Relaxed point defects in Ba4Ag3Si20 (P-43n)

Each is one defect in a periodic cell, named by the atoms that it adds and removes. Nearby atoms may have rearranged, and its site needn't be the most stable one. Unless it was free, the lattice is the bulk crystal's, which may come from another functional.

One Ba vacancy (Ag6Ba7Si40), relaxed in r2SCAN:
53
Lattice="10.4364 0 0 0 10.4364 0 0 0 10.4364" pbc="T T T"
Si 0.039 0.039 0.039
Si 5.234 2.617 0
Si 5.215 7.831 -0.001
Si 6.795 0.909 0.805
Si 3.71 9.583 0.83
Si 9.691 3.707 0.893
Si 0.805 6.795 0.909
Si 9.116 1.411 1.407
Si 1.407 9.116 1.411
Si 4.383 4.313 1.499
Si 5.999 6.07 1.517
Ba 8.442 8.448 2.02
Si 0 5.234 2.617
Ag 5.286 10.43 2.607
Ba 7.21 3.213 3.209
Ba 3.209 7.21 3.213
Si 9.583 0.83 3.71
Si 3.749 3.749 3.749
Si 0.893 9.691 3.707
Si 6.57 6.577 3.835
Si 1.499 4.383 4.313
Si 8.889 6.029 4.333
Si 4.313 1.499 4.383
Si 6.083 8.888 4.437
Si 2.617 0 5.234
Si 7.831 -0.001 5.215
Si 5.166 5.166 5.166
Ag 10.434 7.838 5.208
Ag 10.43 2.607 5.286
Si 6.07 1.517 5.999
Si 4.333 8.889 6.029
Si 8.888 4.437 6.083
Si 1.517 5.999 6.07
Si 6.577 3.835 6.57
Si 3.835 6.57 6.577
Si 0.909 0.805 6.795
Si 9.584 9.65 6.76
Ba 3.213 3.209 7.21
Ba 7.231 7.231 7.231
Si -0.001 5.215 7.831
Ag 5.208 10.434 7.838
Ba 8.448 2.02 8.442
Ba 2.02 8.442 8.448
Si 6.029 4.333 8.889
Si 4.437 6.083 8.888
Si 1.411 1.407 9.116
Si 9.087 9.087 9.087
Si 0.83 3.71 9.583
Si 9.65 6.76 9.584
Si 6.76 9.584 9.65
Si 3.707 0.893 9.691
Ag 7.838 5.208 10.434
Ag 2.607 5.286 10.43

One Ag vacancy (Ag5Ba8Si40), relaxed in r2SCAN:
53
Lattice="10.4364 0 0 0 10.4364 0 0 0 10.4364" pbc="T T T"
Si 10.434 0 0
Si 5.196 2.619 0.006
Ag 7.827 5.218 0
Si 6.739 0.874 0.808
Si 3.687 9.564 0.807
Si 9.67 3.701 0.852
Si 0.841 6.734 0.871
Si 9.064 1.38 1.373
Si 1.366 9.049 1.378
Si 4.377 4.347 1.515
Si 5.984 6.07 1.517
Ba 2.007 1.992 2.008
Ba 8.422 8.435 2.006
Si 0.022 5.224 2.599
Ag 5.216 10.432 2.614
Ba 7.233 3.212 3.216
Ba 3.211 7.226 3.226
Si 9.562 0.8 3.687
Si 0.873 9.634 3.689
Si 3.853 3.84 3.83
Si 6.591 6.591 3.838
Si 1.531 4.412 4.346
Si 8.916 6.026 4.345
Si 4.345 1.53 4.416
Si 6.093 8.905 4.419
Si 2.609 0 5.218
Si 7.827 0 5.218
Ag 0.002 2.604 5.214
Si 5.221 5.218 5.218
Ag 0.002 7.832 5.222
Si 6.093 1.531 6.018
Si 4.345 8.907 6.021
Si 8.916 4.41 6.092
Si 1.531 6.025 6.091
Si 6.591 3.845 6.598
Si 3.853 6.596 6.606
Si 0.873 0.803 6.748
Si 9.562 9.637 6.749
Ba 3.211 3.211 7.21
Ba 7.233 7.225 7.22
Ag 5.216 0.004 7.822
Si 0.022 5.212 7.837
Ba 8.422 2.002 8.43
Ba 2.007 8.445 8.429
Si 5.984 4.367 8.919
Si 4.377 6.09 8.921
Si 1.366 1.388 9.059
Si 9.064 9.056 9.063
Si 3.687 0.872 9.63
Si 0.841 3.703 9.565
Si 9.67 6.735 9.585
Si 6.739 9.563 9.629
Si 5.196 7.817 10.43

One Si vacancy (Ag6Ba8Si39), relaxed in r2SCAN:
53
Lattice="10.4364 0 0 0 10.4364 0 0 0 10.4364" pbc="T T T"
Ag 7.771 5.18 0.048
Si -0.001 10.42 0.022
Si 5.272 7.782 0.06
Si 6.742 0.826 0.792
Si 3.702 9.51 0.841
Si 9.631 3.689 0.905
Si 0.808 6.734 0.944
Si 9.055 1.383 1.38
Si 1.391 9.057 1.412
Si 5.95 6.061 1.564
Ba 2.09 2.085 1.994
Ba 8.437 8.428 2.023
Ag 5.21 0.025 2.637
Si 10.421 5.214 2.656
Ba 7.066 3.301 3.078
Ba 3.251 7.183 3.25
Si 9.544 0.824 3.691
Si 0.889 9.665 3.699
Si 6.581 6.635 3.838
Si 3.79 3.869 3.968
Si 8.889 6.045 4.346
Si 1.512 4.422 4.414
Si 4.33 1.586 4.452
Si 6.083 8.938 4.459
Si 2.619 0.014 5.233
Si 7.833 0.001 5.217
Ag 10.413 2.611 5.205
Si 5.211 5.245 5.249
Ag 0.006 7.844 5.208
Si 6.13 1.567 5.991
Si 8.929 4.425 6.072
Si 1.536 6.071 6.124
Si 4.376 8.991 6.129
Si 6.627 3.873 6.567
Si 0.858 0.809 6.718
Si 3.867 6.634 6.654
Si 9.555 9.626 6.747
Ba 3.174 3.272 7.243
Ba 7.257 7.205 7.207
Si 0.014 5.225 7.846
Ag 5.266 0.186 7.899
Ba 8.508 2.009 8.38
Ba 1.931 8.425 8.417
Si 6.054 4.294 8.884
Si 4.487 6.092 8.94
Si 1.325 1.358 9.034
Si 9.075 9.026 9.074
Si 0.81 3.674 9.602
Si 9.623 6.688 9.616
Si 6.782 9.495 9.647
Si 3.533 0.751 9.654
Si 5.387 2.163 9.756
Ag 2.551 5.351 10.251
